Relaxed point defects in Y3As2Te (P-3m1)

Each is one defect in a periodic cell, named by the atoms that it adds and removes. Nearby atoms may have rearranged, and its site needn't be the most stable one. Unless it was free, the lattice is the bulk crystal's, which may come from another functional.

One interstitial O atom (As24OTe12Y36), relaxed in r2SCAN+rVV10 with the lattice free:
73
Lattice="0 0 10.3826 12.5138 7.2249 0 -12.5138 7.2249 0" pbc="T T T"
Y -2.144 3.609 0.007
Y -8.321 7.173 0.007
Y -4.221 7.246 0.008
Y 8.383 7.246 0.008
Y -0.033 7.266 0.007
Y 4.195 7.266 0.007
Y -6.207 10.834 0.007
Y 2.081 10.781 0.008
Y -0.03 14.397 0.007
Y 2.081 3.608 0.216
As -0.233 4.944 1.585
As 4.395 4.944 1.585
As -10.433 8.16 1.585
As -2.038 1.23 1.704
As -4.218 4.834 1.673
As -2.131 8.45 1.673
As 2.081 8.364 1.704
As 6.293 8.45 1.673
As -6.314 8.455 1.704
As -0.006 11.989 1.673
As 4.168 11.989 1.673
As -4.133 12.059 1.673
O 2.081 3.608 2.509
Y 0.222 2.534 3.116
Y 3.94 2.534 3.116
Y 2.081 5.755 3.116
Y -4.145 2.428 3.182
Y -6.298 6.031 3.182
Y -2.161 6.057 3.197
Y 6.323 6.057 3.197
Y -0.01 9.589 3.182
Y 4.172 9.589 3.182
Y -4.207 9.653 3.182
Y 2.081 13.159 3.197
Y -2.053 13.256 3.182
Te 0.027 0.043 5.187
Te -2.033 3.611 5.187
Te 6.195 3.611 5.187
Te -4.217 7.244 5.21
Te 0.021 7.169 5.187
Te 4.141 7.169 5.187
Te 8.379 7.244 5.21
Te -8.379 7.268 5.187
Te -2.09 10.833 5.188
Te 2.081 10.786 5.21
Te 6.252 10.833 5.188
Te 2.081 3.608 5.479
Y -2.062 1.216 7.221
Y -8.346 4.822 7.187
Y -4.167 4.806 7.187
Y -6.29 8.441 7.221
Y -2.081 8.42 7.187
Y 2.081 8.392 7.221
Y 6.243 8.42 7.187
Y -4.185 12.031 7.187
Y -0.005 12.047 7.187
Y -0.026 4.824 7.307
Y 4.188 4.824 7.307
Y -10.433 8.399 7.307
As -6.259 6.011 8.7
As -2.14 6.045 8.732
As 6.303 6.045 8.732
As -4.17 9.629 8.7
As -0.008 9.633 8.7
As 4.17 9.633 8.7
As 8.332 9.629 8.7
As -2.093 13.236 8.7
As 2.081 13.183 8.732
As -0.002 2.405 8.795
As 4.164 2.405 8.795
As 2.081 6.013 8.795
Y -2.09 10.833 10.375
Y 6.252 10.833 10.375
